Relaxed surfaces of Co2GaRh3S8 (R-3m)

Miller indices refer to the conventional cell with roughly a = 7.0 Å, c = 17.0 Å. A slab's termination, or an adsorbate's site, needn't be the most stable one. Unless it was free, the lattice is the bulk crystal's, which may come from another functional.

A (0001) slab (8 Co, 4 Ga, 12 Rh and 32 S atoms, net moment 1.6 μB), relaxed in r2SCAN+rVV10:
56
Lattice="6.9709 0 0 0 12.074 0 0 0 25.6586" pbc="T T F"
Ga 0 1.96 7.258
S 3.485 4.316 8.568
S 1.711 1.016 8.796
S 5.26 1.016 8.796
S 0 4.045 8.789
S 1.692 7.11 8.765
S 5.279 7.11 8.765
S 0 9.999 8.784
S 3.485 10.052 8.764
Co 3.485 2.289 9.42
Co 0 8.061 9.816
Rh 1.767 5.108 9.981
Rh 5.204 5.108 9.981
Rh 3.485 8.037 9.981
Rh 1.712 11.027 10.001
Rh 5.259 11.027 10.001
Rh 0 2.029 10.098
S 0 0.004 11.3
S 3.485 6.053 11.27
S 1.786 9.075 11.347
S 5.185 9.075 11.347
S 1.702 3.1 11.37
S 5.269 3.1 11.37
S 0 5.968 11.387
S 3.485 11.935 11.368
Co 3.485 1.978 12.18
Co 0 8.048 12.287
Ga 0 4.001 12.867
Ga 3.485 10.081 12.865
Co 0 0.035 13.531
Co 3.485 6.068 13.505
S 0 2.15 14.346
S 3.485 8.169 14.34
S 3.485 2 14.414
S 1.696 5.002 14.389
S 5.275 5.002 14.389
S 1.773 10.994 14.351
S 5.198 10.994 14.351
S 0 8.026 14.505
Rh 3.485 12.053 15.62
Rh 1.763 3.019 15.73
Rh 5.208 3.019 15.73
Rh 0 6.03 15.759
Rh 1.72 8.998 15.756
Rh 5.251 8.998 15.756
Co 3.485 5.9 16.163
Co 0 11.762 16.234
S 1.749 0.96 16.903
S 5.222 0.96 16.903
S 0 4.001 16.975
S 1.747 7.009 16.992
S 5.224 7.009 16.992
S 3.485 10.058 16.952
S 3.485 3.881 17.057
S 0 9.781 17.171
Ga 3.485 0.087 18.478

A (0001) slab (4 Co, 2 Ga, 6 Rh and 16 S atoms, net moment 2 μB), relaxed in r2SCAN+rVV10 with the first 11 atoms held:
28
Lattice="6.9709 0 0 -3.4855 6.037 0 0 0 24.9482" pbc="T T F"
S 0 0 11.254
S -1.643 3.076 11.332
S 1.643 3.076 11.332
S 0 5.922 11.332
Co 3.485 2.012 12.119
Ga 0 4.025 12.829
Co 0 0 13.54
S 0 2.127 14.327
S -1.643 4.973 14.327
S 1.643 4.973 14.327
S 3.485 2.012 14.405
Ga 0 0 6.945
S 1.634 0.943 8.673
S 5.337 0.943 8.673
S 0 4.025 8.729
S 3.485 4.15 8.673
Co 3.485 2.012 9.203
Rh 0 2.012 9.984
Rh -1.743 5.031 9.984
Rh 1.743 5.031 9.984
Rh 3.485 0.013 15.703
Rh 1.754 3.012 15.703
Rh 5.217 3.012 15.703
Co 0 0 16.144
S 0 4.025 16.943
S 1.783 1.029 16.959
S 5.188 1.029 16.959
S 3.485 3.978 16.959

A (0001) slab (4 Co, 2 Ga, 6 Rh and 16 S atoms, net moment 0.7 μB), relaxed in r2SCAN+rVV10 with the first 11 atoms held:
28
Lattice="6.9709 0 0 -3.4855 6.037 0 0 0 24.9482" pbc="T T F"
S 0 0 11.254
S -1.643 3.076 11.332
S 1.643 3.076 11.332
S 0 5.922 11.332
Co 3.485 2.012 12.119
Ga 0 4.025 12.829
Co 0 0 13.54
S 0 2.127 14.327
S -1.643 4.973 14.327
S 1.643 4.973 14.327
S 3.485 2.012 14.405
Ga 0 0 7.118
S 1.674 0.966 8.689
S 5.297 0.966 8.689
S 0 4.025 8.721
S 3.485 4.104 8.689
Co 3.485 2.012 9.438
Rh 0 2.008 9.975
Rh -1.746 5.033 9.975
Rh 1.746 5.033 9.975
Rh 3.485 0.011 15.7
Rh 1.752 3.013 15.7
Rh 5.219 3.013 15.7
Co 0 0 16.179
S 0 4.025 16.934
S 1.793 1.035 16.972
S 5.178 1.035 16.972
S 3.485 3.967 16.972

A (01-12) slab (12 Co, 6 Ga, 18 Rh and 48 S atoms), relaxed in r2SCAN+rVV10 with the first 30 atoms held:
84
Lattice="6.9445 0 0 0 13.9419 0 0 0 29.0993" pbc="T T F"
Co 5.173 3.485 12.09
Co 5.173 10.456 12.09
S 3.302 0 13.229
S 3.302 6.971 13.229
S 0.094 0 13.276
Rh 1.696 1.743 13.321
Rh 1.696 5.228 13.321
S 0.094 6.971 13.276
Rh 1.696 8.714 13.321
Rh 1.696 12.199 13.321
S 0.091 3.485 13.414
S 3.298 3.485 13.367
S 0.091 10.456 13.414
S 3.298 10.456 13.367
Co 5.164 0 14.553
Co 5.164 6.971 14.553
S 1.649 1.842 15.686
S 1.649 5.129 15.686
S 1.649 8.813 15.686
S 1.649 12.1 15.686
Ga 3.419 3.485 15.781
Rh 6.891 3.485 15.781
Ga 3.419 10.456 15.781
Rh 6.891 10.456 15.781
S 5.19 1.842 15.876
S 5.19 5.129 15.876
S 5.19 8.813 15.876
S 5.19 12.1 15.876
Co 1.674 0 17.01
Co 1.674 6.971 17.01
S 6.603 0 8.257
S 3.538 0 8.418
S 3.566 3.515 8.378
S 6.73 6.971 8.414
S 3.566 10.427 8.38
Rh 5.122 1.812 8.523
S 6.729 3.484 8.454
S 3.585 6.971 8.491
S 6.729 10.458 8.455
Rh 5.122 12.129 8.523
Rh 5.159 5.221 8.559
Rh 5.159 8.721 8.559
Co 1.509 0 9.343
Co 1.712 3.527 9.587
Co 1.712 10.415 9.589
Ga 0.066 6.97 10.74
S 5.155 1.685 10.756
S 5.158 5.336 10.79
S 5.158 8.605 10.791
S 5.156 12.257 10.756
Rh 3.546 0 10.891
S 1.827 1.703 10.896
Rh 3.492 6.97 10.88
S 1.827 12.239 10.897
Ga 6.744 0.001 11.015
S 1.776 5.318 10.965
S 1.775 8.622 10.965
S 6.72 10.464 18.14
Rh 5.121 1.705 18.248
S 3.526 3.477 18.204
S 6.736 3.48 18.156
Rh 5.1 5.222 18.236
S 6.742 6.97 18.21
Rh 5.164 8.674 18.249
S 3.488 10.468 18.239
S 6.719 13.922 18.197
S 3.544 6.971 18.339
Rh 5.092 12.196 18.254
S 3.531 13.932 18.363
Co 1.658 3.555 19.539
Co 1.547 10.572 19.531
Ga 0.124 0.236 20.462
Ga 6.811 6.509 20.467
S 5.134 1.473 20.65
Rh 3.423 7.069 20.583
S 5.355 8.484 20.643
Rh 3.331 13.893 20.589
S 4.945 5.244 20.653
Co 3.836 10.096 20.66
S 4.864 12.112 20.663
S 1.803 1.743 20.865
S 1.763 5.444 20.918
S 1.529 12.414 20.9
S 1.959 8.91 20.958

A (01-15) slab (8 Co, 4 Ga, 12 Rh and 32 S atoms, net moment 1.1 μB), relaxed in r2SCAN+rVV10 with the first 23 atoms held:
56
Lattice="6.9709 0 0 3.4855 11.544 0 0 0 27.2695" pbc="T T F"
Co 6.971 9.362 11.221
S 3.485 7.184 11.454
S 6.971 7.122 11.577
S 1.643 1.481 11.694
S 5.328 1.481 11.694
Rh 6.971 3.061 12.333
S 1.643 4.641 12.973
S 5.328 4.641 12.973
S 3.485 10.545 13.089
S 6.971 10.483 13.213
Co 3.485 8.305 13.446
Rh 1.743 0.431 13.813
Rh 5.228 0.431 13.813
Ga 6.971 6.203 13.813
Co 3.485 4.1 14.18
S 6.971 1.922 14.413
S 3.485 1.86 14.537
S 5.328 7.764 14.653
S 8.614 7.764 14.653
Rh 6.971 9.344 15.293
S 5.328 10.924 15.932
S 8.614 10.924 15.932
S 6.971 5.283 16.049
S 6.971 9.605 6.87
S 3.486 9.404 7.232
Rh 5.243 10.826 7.965
Rh 8.699 10.826 7.965
Ga 3.485 5.391 8.093
S 3.486 0.795 8.518
S 6.971 0.671 8.577
Co 6.971 8.494 8.721
S 5.26 6.831 8.761
S 8.682 6.832 8.761
Rh 3.486 8.296 9.377
S 5.171 9.809 9.972
S 8.771 9.809 9.972
S 3.486 4.206 10.146
S 6.971 4.189 10.26
Co 3.487 1.935 10.435
Ga 6.971 0.042 10.826
Rh 1.731 5.677 10.842
Rh 5.242 5.678 10.842
Co 3.48 9.67 16.042
S 3.517 5.209 16.182
Co 6.817 2.939 16.404
Ga 3.385 1.174 16.734
Rh 5.246 6.715 16.795
Rh 8.774 6.745 16.829
S 6.994 8.209 17.374
S 3.534 8.134 17.575
S 5.006 2.441 17.75
S 1.649 2.599 17.782
Rh 3.479 4.155 18.159
Co 7.357 4.566 18.28
S 5.353 5.466 18.838
S 2.001 5.816 19.01

A (10-14) slab (6 Co, 3 Ga, 9 Rh and 24 S atoms, net moment 1.3 μB), relaxed in r2SCAN+rVV10 with the first 14 atoms held:
42
Lattice="6.9709 0 0 0 9.8397 0 0 0 23.1892" pbc="T T F"
S 3.485 2.33 10.645
S 0 2.469 10.642
Ga 0 4.882 10.776
Rh 3.485 9.802 10.776
S 0 7.296 10.91
S 3.485 7.435 10.907
Co 0 1.181 12.51
Co 3.485 3.645 12.515
S 1.643 4.968 12.547
S 5.328 4.968 12.547
Rh 1.743 7.333 12.512
Rh 5.228 7.333 12.512
S 1.842 9.698 12.477
S 5.129 9.698 12.477
S 4.09 7.421 7.143
S 6.271 7.305 7.252
S 3.503 2.222 7.363
S 6.965 2.68 7.416
Rh 6.735 5.007 7.437
Ga 3.623 9.726 7.68
S 1.624 4.842 8.889
S 1.765 0.03 9.039
Rh 1.741 2.416 8.984
Rh 5.229 2.444 9.041
Co 3.453 6.172 9.016
Co 6.936 8.482 9.043
S 5.214 4.777 9.069
S 5.273 0.121 9.21
S 0.005 7.227 14.089
S 3.478 7.37 14.084
S 6.728 2.497 14.159
Rh 0.023 4.779 14.316
S 3.399 2.45 14.404
Ga 3.444 9.776 14.409
Co 3.498 5.277 14.927
Co 6.896 9.269 14.98
Rh 1.433 2.563 15.562
Rh 5.229 2.39 15.751
S 1.673 0.302 15.993
S 5.334 4.696 16.009
S 5.101 0.084 16.068
S 1.656 4.81 16.058
